Relaxed surfaces of GaV3O9 (C2/c)

Miller indices refer to the conventional cell with roughly a = 14.2 Å, b = 7.0 Å, c = 10.1 Å, beta = 126.0°. A slab's termination, or an adsorbate's site, needn't be the most stable one. Unless it was free, the lattice is the bulk crystal's, which may come from another functional.

A (100) slab (4 Ga, 36 O and 12 V atoms), relaxed in r2SCAN+U with the first 22 atoms held:
52
Lattice="6.9404 0 0 0 9.948 0 0 0 25.8559" pbc="T T F"
O 5.773 0.45 9.679
O 1.168 5.424 9.679
O 0.819 2.349 9.99
O 6.122 7.323 9.99
V 2.753 4.884 10.24
V 4.187 9.858 10.24
O 3.248 1.193 10.709
O 3.692 6.167 10.709
O 2.577 3.806 11.49
O 4.364 8.78 11.49
Ga 1.735 2.041 11.676
Ga 5.205 7.015 11.676
O 0.893 0.276 11.861
O 6.047 5.25 11.861
O 0.222 2.889 12.642
O 6.719 7.863 12.642
V 6.223 4.172 13.111
V 0.717 9.146 13.111
O 2.651 1.734 13.362
O 4.289 6.708 13.362
O 4.638 3.632 13.673
O 2.302 8.606 13.673
O 4.392 4.257 6.161
O 2.812 9.035 6.278
Ga 2.758 0.585 7.349
O 3.781 1.99 7.305
O 3.524 6.661 7.389
V 4.576 3.561 7.55
V 2.59 7.908 7.575
O 1.014 0.676 7.827
O 0.908 7.404 7.77
O 6.198 2.731 7.853
O 5.847 5.277 8.153
V 6.901 1.546 8.839
O 3.272 9.175 8.825
O 3.498 4.11 8.877
V 6.875 6.341 8.854
V 3.404 2.717 14.497
O 0.025 4.946 14.475
V 3.43 7.51 14.512
O 6.743 9.828 14.527
O 2.374 3.779 15.196
O 2.725 6.326 15.498
O 4.484 8.379 15.524
O 4.373 1.656 15.586
V 6.055 1.148 15.774
V 1.104 5.494 15.802
O 0.046 2.395 15.96
Ga 6.228 8.471 16.005
O 0.306 7.063 16.055
O 6.273 0.023 17.073
O 0.925 4.795 17.191

A (100) slab with H added as an adsorbate (4 Ga, 1 H, 36 O and 12 V atoms, net moment 1 μB), relaxed in r2SCAN+U with the first 15 atoms held:
53
Lattice="6.9404 0 0 0 9.948 0 0 0 25.8559" pbc="T T F"
O 4.392 4.257 6.163
O 2.812 9.035 6.28
O 3.781 1.99 7.307
Ga 2.758 0.585 7.352
O 3.524 6.661 7.392
V 4.576 3.561 7.552
V 2.59 7.908 7.577
O 1.014 0.676 7.829
O 0.908 7.404 7.772
O 6.198 2.731 7.855
O 5.847 5.277 8.156
V 6.901 1.546 8.841
O 3.272 9.175 8.828
O 3.498 4.11 8.88
V 6.875 6.341 8.857
O 5.67 0.512 9.573
O 1.163 5.433 9.728
O 6.077 7.308 9.967
O 0.801 2.263 10.069
V 2.762 4.896 10.239
V 4.136 9.885 10.233
O 3.197 1.193 10.729
O 3.655 6.214 10.725
O 2.608 3.812 11.494
O 4.322 8.799 11.462
Ga 5.169 7.017 11.639
Ga 1.744 2.088 11.775
O 6.03 5.304 11.897
O 0.818 0.351 12.12
O 0.282 2.995 12.679
O 6.634 7.903 12.666
V 6.303 4.28 13.183
V 0.579 9.148 13.28
O 2.76 1.751 13.354
O 4.243 6.809 13.37
O 4.748 3.731 13.771
O 2.114 8.51 13.926
V 3.541 2.674 14.514
O 0.136 5.176 14.483
V 3.362 7.47 14.591
O 6.625 9.765 14.714
O 2.443 3.547 15.347
O 2.652 6.213 15.534
O 4.372 1.623 15.648
O 0.231 2.526 15.615
H 1.174 2.918 15.645
O 4.359 8.296 15.686
V 6.102 1.256 15.893
V 0.97 5.723 15.956
Ga 6.069 8.571 16.217
O 0.179 7.179 16.435
O 6.182 0.117 17.231
O 0.864 4.756 17.193

A (100) slab with H added as an adsorbate (4 Ga, 1 H, 36 O and 12 V atoms, net moment 1 μB), relaxed in r2SCAN+U with the first 15 atoms held:
53
Lattice="6.9404 0 0 0 9.948 0 0 0 25.8559" pbc="T T F"
O 4.392 4.257 6.163
O 2.812 9.035 6.28
O 3.781 1.99 7.307
Ga 2.758 0.585 7.352
O 3.524 6.661 7.392
V 4.576 3.561 7.552
V 2.59 7.908 7.577
O 1.014 0.676 7.829
O 0.908 7.404 7.772
O 6.198 2.731 7.855
O 5.847 5.277 8.156
V 6.901 1.546 8.841
O 3.272 9.175 8.828
O 3.498 4.11 8.88
V 6.875 6.341 8.857
O 5.665 0.522 9.574
O 1.16 5.431 9.723
O 6.082 7.31 9.968
O 0.807 2.265 10.065
V 2.754 4.889 10.239
V 4.135 9.887 10.241
O 3.652 6.208 10.705
O 3.206 1.19 10.776
O 2.573 3.816 11.507
O 4.351 8.793 11.453
Ga 5.189 6.988 11.624
Ga 1.724 2.091 11.783
O 6.001 5.232 11.857
O 0.865 0.318 12.085
O 6.699 7.866 12.635
O 0.193 2.892 12.687
V 6.249 4.22 13.161
V 0.643 9.112 13.246
O 4.291 6.776 13.312
O 2.696 1.832 13.422
O 4.7 3.713 13.851
O 2.176 8.527 13.885
O 0.167 5.077 14.406
V 3.42 7.445 14.549
V 3.461 2.717 14.61
O 6.664 9.739 14.689
O 2.37 3.652 15.402
O 2.751 6.175 15.429
O 4.464 8.24 15.635
O 4.377 1.577 15.66
V 1.147 5.377 15.878
V 6.023 1.008 15.951
O 0.039 2.248 16.224
Ga 6.194 8.292 16.167
O 0.415 7.011 16.281
O 6.145 9.821 17.234
H 0.803 3.651 17.353
O 0.907 4.618 17.437

A (100) slab with H added as an adsorbate (4 Ga, 1 H, 36 O and 12 V atoms, net moment 1 μB), relaxed in r2SCAN+U with the first 15 atoms held:
53
Lattice="6.9404 0 0 0 9.948 0 0 0 25.8559" pbc="T T F"
O 4.392 4.257 6.163
O 2.812 9.035 6.28
O 3.781 1.99 7.307
Ga 2.758 0.585 7.352
O 3.524 6.661 7.392
V 4.576 3.561 7.552
V 2.59 7.908 7.577
O 1.014 0.676 7.829
O 0.908 7.404 7.772
O 6.198 2.731 7.855
O 5.847 5.277 8.156
V 6.901 1.546 8.841
O 3.272 9.175 8.828
O 3.498 4.11 8.88
V 6.875 6.341 8.857
O 5.667 0.518 9.579
O 1.174 5.445 9.72
O 6.08 7.31 9.967
O 0.812 2.272 10.054
V 2.757 4.881 10.245
V 4.14 9.876 10.243
O 3.672 6.178 10.744
O 3.213 1.18 10.778
O 2.557 3.799 11.499
O 4.347 8.778 11.459
Ga 5.196 6.986 11.639
Ga 1.719 2.072 11.776
O 6.103 5.299 11.893
O 0.84 0.301 12.008
O 0.203 2.884 12.677
O 6.683 7.874 12.66
V 6.233 4.196 13.143
V 0.646 9.134 13.208
O 2.622 1.758 13.439
O 4.298 6.762 13.362
O 4.62 3.649 13.558
O 2.185 8.519 13.838
V 3.4 2.802 14.495
O 6.896 4.901 14.577
V 3.429 7.501 14.556
O 6.698 9.759 14.654
O 2.351 3.91 15.124
O 2.752 6.328 15.571
O 4.466 8.404 15.575
O 4.317 1.872 15.674
V 6.026 1.256 15.831
V 1.152 5.422 15.844
Ga 6.241 8.372 15.919
O 0.26 2.265 16.098
O 0.314 6.977 16.151
O 1.028 4.739 17.249
O 6.202 9.762 17.195
H 6.92 9.839 17.831

A (100) slab with H added as an adsorbate (4 Ga, 1 H, 36 O and 12 V atoms, net moment 1 μB), relaxed in r2SCAN+U with the first 15 atoms held:
53
Lattice="6.9404 0 0 0 9.948 0 0 0 25.8559" pbc="T T F"
O 4.392 4.257 6.163
O 2.812 9.035 6.28
O 3.781 1.99 7.307
Ga 2.758 0.585 7.352
O 3.524 6.661 7.392
V 4.576 3.561 7.552
V 2.59 7.908 7.577
O 1.014 0.676 7.829
O 0.908 7.404 7.772
O 6.198 2.731 7.855
O 5.847 5.277 8.156
V 6.901 1.546 8.841
O 3.272 9.175 8.828
O 3.498 4.11 8.88
V 6.875 6.341 8.857
O 5.661 0.522 9.573
O 1.184 5.456 9.721
O 6.081 7.311 9.966
O 0.793 2.266 10.071
V 2.766 4.882 10.248
V 4.133 9.88 10.239
O 3.188 1.174 10.763
O 3.699 6.162 10.76
O 2.564 3.789 11.49
O 4.33 8.781 11.453
Ga 5.203 7.016 11.652
Ga 1.717 2.068 11.785
O 6.163 5.348 11.916
O 0.773 0.372 12.124
O 0.255 2.96 12.723
O 6.639 7.906 12.693
V 6.293 4.271 13.176
V 0.591 9.156 13.29
O 2.703 1.739 13.405
O 4.283 6.78 13.375
O 4.649 3.774 13.56
O 2.176 8.536 13.816
V 3.643 2.649 14.439
V 3.346 7.463 14.544
O 0.028 5.004 14.614
O 6.721 9.712 14.783
O 4.648 1.633 15.349
O 2.533 6.23 15.431
O 2.632 3.511 15.512
O 4.298 8.284 15.684
H 1.762 3.027 15.815
V 6.325 1.223 16.028
O 0.565 2.327 15.996
V 0.908 5.711 15.998
Ga 5.995 8.559 16.242
O 0.058 7.124 16.469
O 6.155 0.035 17.332
O 0.953 4.785 17.267

A (100) slab with H added as an adsorbate (4 Ga, 1 H, 36 O and 12 V atoms, net moment 1 μB), relaxed in r2SCAN+U with the first 15 atoms held:
53
Lattice="6.9404 0 0 0 9.948 0 0 0 25.8559" pbc="T T F"
O 4.392 4.257 6.163
O 2.812 9.035 6.28
O 3.781 1.99 7.307
Ga 2.758 0.585 7.352
O 3.524 6.661 7.392
V 4.576 3.561 7.552
V 2.59 7.908 7.577
O 1.014 0.676 7.829
O 0.908 7.404 7.772
O 6.198 2.731 7.855
O 5.847 5.277 8.156
V 6.901 1.546 8.841
O 3.272 9.175 8.828
O 3.498 4.11 8.88
V 6.875 6.341 8.857
O 5.668 0.516 9.574
O 1.179 5.449 9.723
O 6.081 7.308 9.97
O 0.794 2.269 10.07
V 2.766 4.887 10.246
V 4.136 9.882 10.235
O 3.193 1.186 10.742
O 3.689 6.177 10.748
O 2.582 3.798 11.495
O 4.326 8.79 11.455
Ga 5.194 7.018 11.653
Ga 1.73 2.071 11.775
O 6.122 5.331 11.916
O 0.799 0.369 12.126
O 0.281 2.969 12.722
O 6.634 7.913 12.685
V 6.311 4.273 13.186
V 0.581 9.161 13.294
O 2.746 1.734 13.377
O 4.268 6.795 13.369
O 4.692 3.755 13.657
O 2.142 8.525 13.878
V 3.602 2.657 14.464
O 0.086 5.055 14.571
V 3.358 7.472 14.566
O 6.676 9.752 14.756
O 2.496 3.533 15.433
O 4.505 1.624 15.464
O 2.615 6.222 15.49
H 1.626 3.04 15.726
O 4.33 8.303 15.677
O 0.416 2.393 15.929
V 6.231 1.235 16.015
V 0.963 5.709 15.987
Ga 6.035 8.564 16.228
O 0.136 7.153 16.404
O 6.177 0.043 17.321
O 0.933 4.805 17.272

A (100) slab with H added as an adsorbate (4 Ga, 1 H, 36 O and 12 V atoms, net moment 1 μB), relaxed in r2SCAN+U with the first 15 atoms held:
53
Lattice="6.9404 0 0 0 9.948 0 0 0 25.8559" pbc="T T F"
O 4.392 4.257 6.163
O 2.812 9.035 6.28
O 3.781 1.99 7.307
Ga 2.758 0.585 7.352
O 3.524 6.661 7.392
V 4.576 3.561 7.552
V 2.59 7.908 7.577
O 1.014 0.676 7.829
O 0.908 7.404 7.772
O 6.198 2.731 7.855
O 5.847 5.277 8.156
V 6.901 1.546 8.841
O 3.272 9.175 8.828
O 3.498 4.11 8.88
V 6.875 6.341 8.857
O 5.684 0.499 9.577
O 1.181 5.458 9.737
O 6.051 7.302 9.945
O 0.8 2.292 10.053
V 2.76 4.877 10.25
V 4.151 9.871 10.242
O 3.258 1.202 10.775
O 3.678 6.165 10.759
O 2.566 3.785 11.504
O 4.342 8.777 11.463
Ga 5.206 6.987 11.648
Ga 1.729 2.065 11.753
O 6.08 5.214 11.841
O 0.938 0.36 12.037
O 6.716 7.738 12.588
O 0.248 2.932 12.76
V 0.727 9.01 13.092
V 6.291 4.259 13.173
O 4.373 6.701 13.387
O 2.696 1.836 13.472
O 4.663 3.779 13.729
O 2.29 8.393 13.912
V 3.724 2.563 14.52
O 0.086 5.108 14.528
V 3.423 7.336 14.588
O 6.897 9.532 14.763
O 4.846 1.401 15.153
O 2.611 6.035 15.445
V 6.443 0.977 15.797
O 4.388 8.158 15.753
O 0.541 2.191 15.894
O 2.883 3.198 15.868
H 1.944 2.896 16.046
V 0.956 5.665 15.982
Ga 6.093 8.419 16.219
O 0.203 7.079 16.646
O 0.961 4.6 17.14
O 6.245 0.041 17.222

A (100) slab with H added as an adsorbate (4 Ga, 1 H, 36 O and 12 V atoms, net moment 1 μB), relaxed in r2SCAN+U with the first 15 atoms held:
53
Lattice="6.9404 0 0 0 9.948 0 0 0 25.8559" pbc="T T F"
O 4.392 4.257 6.163
O 2.812 9.035 6.28
O 3.781 1.99 7.307
Ga 2.758 0.585 7.352
O 3.524 6.661 7.392
V 4.576 3.561 7.552
V 2.59 7.908 7.577
O 1.014 0.676 7.829
O 0.908 7.404 7.772
O 6.198 2.731 7.855
O 5.847 5.277 8.156
V 6.901 1.546 8.841
O 3.272 9.175 8.828
O 3.498 4.11 8.88
V 6.875 6.341 8.857
O 5.663 0.522 9.571
O 1.159 5.429 9.723
O 6.081 7.311 9.966
O 0.803 2.261 10.069
V 2.754 4.89 10.238
V 4.134 9.888 10.241
O 3.647 6.212 10.704
O 3.201 1.189 10.774
O 2.575 3.818 11.507
O 4.353 8.795 11.453
Ga 5.188 6.988 11.62
Ga 1.722 2.095 11.788
O 5.984 5.226 11.858
O 0.869 0.32 12.103
O 6.706 7.861 12.629
O 0.196 2.898 12.697
V 6.246 4.225 13.169
O 4.294 6.79 13.312
V 0.643 9.105 13.253
O 2.714 1.836 13.416
O 4.705 3.719 13.887
O 2.173 8.522 13.904
O 0.164 5.103 14.393
V 3.459 2.714 14.618
V 3.421 7.436 14.555
O 6.648 9.721 14.693
O 2.351 3.638 15.401
O 2.761 6.147 15.418
O 4.363 1.562 15.669
O 4.463 8.212 15.656
V 1.151 5.369 15.875
V 6.007 0.988 15.956
O 0.027 2.227 16.229
Ga 6.201 8.271 16.166
O 0.457 7.022 16.287
O 6.134 9.802 17.237
H 0.695 3.622 17.29
O 0.831 4.584 17.401

A (100) slab with H added as an adsorbate (4 Ga, 1 H, 36 O and 12 V atoms, net moment 1 μB), relaxed in r2SCAN+U with the first 15 atoms held:
53
Lattice="6.9404 0 0 0 9.948 0 0 0 25.8559" pbc="T T F"
O 4.392 4.257 6.163
O 2.812 9.035 6.28
O 3.781 1.99 7.307
Ga 2.758 0.585 7.352
O 3.524 6.661 7.392
V 4.576 3.561 7.552
V 2.59 7.908 7.577
O 1.014 0.676 7.829
O 0.908 7.404 7.772
O 6.198 2.731 7.855
O 5.847 5.277 8.156
V 6.901 1.546 8.841
O 3.272 9.175 8.828
O 3.498 4.11 8.88
V 6.875 6.341 8.857
O 5.656 0.525 9.572
O 1.192 5.465 9.717
O 6.084 7.313 9.966
O 0.788 2.261 10.077
V 2.768 4.88 10.249
V 4.132 9.878 10.242
O 3.181 1.165 10.773
O 3.717 6.144 10.77
O 4.333 8.774 11.45
O 2.55 3.784 11.483
Ga 5.213 7.015 11.654
Ga 1.714 2.066 11.797
O 6.227 5.38 11.93
O 0.749 0.391 12.137
O 0.257 2.963 12.74
O 6.631 7.92 12.702
V 6.286 4.276 13.171
V 0.601 9.158 13.29
O 2.711 1.741 13.421
O 4.289 6.754 13.374
O 4.614 3.811 13.455
O 2.208 8.544 13.735
V 3.704 2.654 14.4
V 3.326 7.453 14.513
O 6.899 4.944 14.671
O 6.785 9.671 14.824
O 4.828 1.678 15.206
O 2.44 6.246 15.371
O 2.761 3.476 15.565
O 4.257 8.281 15.662
H 1.909 2.987 15.895
V 6.423 1.21 16.047
V 0.849 5.709 16.014
O 0.748 2.212 16.129
Ga 5.95 8.553 16.247
O 6.905 7.089 16.525
O 6.09 0.038 17.33
O 0.986 4.779 17.273

A (100) slab (4 Ga, 36 O and 12 V atoms), relaxed in r2SCAN+U with the first 15 atoms held:
52
Lattice="6.9404 0 0 0 9.948 0 0 0 25.8559" pbc="T T F"
O 4.392 4.257 6.163
O 2.812 9.035 6.28
O 3.781 1.99 7.307
Ga 2.758 0.585 7.352
O 3.524 6.661 7.392
V 4.576 3.561 7.552
V 2.59 7.908 7.577
O 1.014 0.676 7.829
O 0.908 7.404 7.772
O 6.198 2.731 7.855
O 5.847 5.277 8.156
V 6.901 1.546 8.841
O 3.272 9.175 8.828
O 3.498 4.11 8.88
V 6.875 6.341 8.857
O 5.668 0.518 9.579
O 1.167 5.439 9.724
O 6.075 7.306 9.965
O 0.816 2.268 10.054
V 2.755 4.884 10.244
V 4.139 9.881 10.242
O 3.658 6.191 10.74
O 3.216 1.188 10.775
O 2.563 3.805 11.502
O 4.349 8.785 11.457
Ga 5.19 6.988 11.635
Ga 1.722 2.077 11.777
O 6.042 5.271 11.893
O 0.872 0.283 12.017
O 6.7 7.862 12.632
O 0.179 2.87 12.654
V 6.235 4.188 13.151
V 0.638 9.123 13.215
O 2.628 1.789 13.436
O 4.29 6.811 13.36
O 4.646 3.674 13.69
O 2.161 8.534 13.902
O 0.057 4.94 14.513
V 3.427 2.747 14.555
V 3.416 7.489 14.581
O 6.619 9.793 14.605
O 2.394 3.77 15.283
O 2.749 6.25 15.535
O 4.378 1.685 15.652
O 4.436 8.333 15.651
V 6.042 1.132 15.86
V 1.104 5.505 15.863
O 0.08 2.352 15.995
O 0.309 7.071 16.102
Ga 6.182 8.452 16.108
O 6.253 0.008 17.167
O 0.92 4.798 17.248
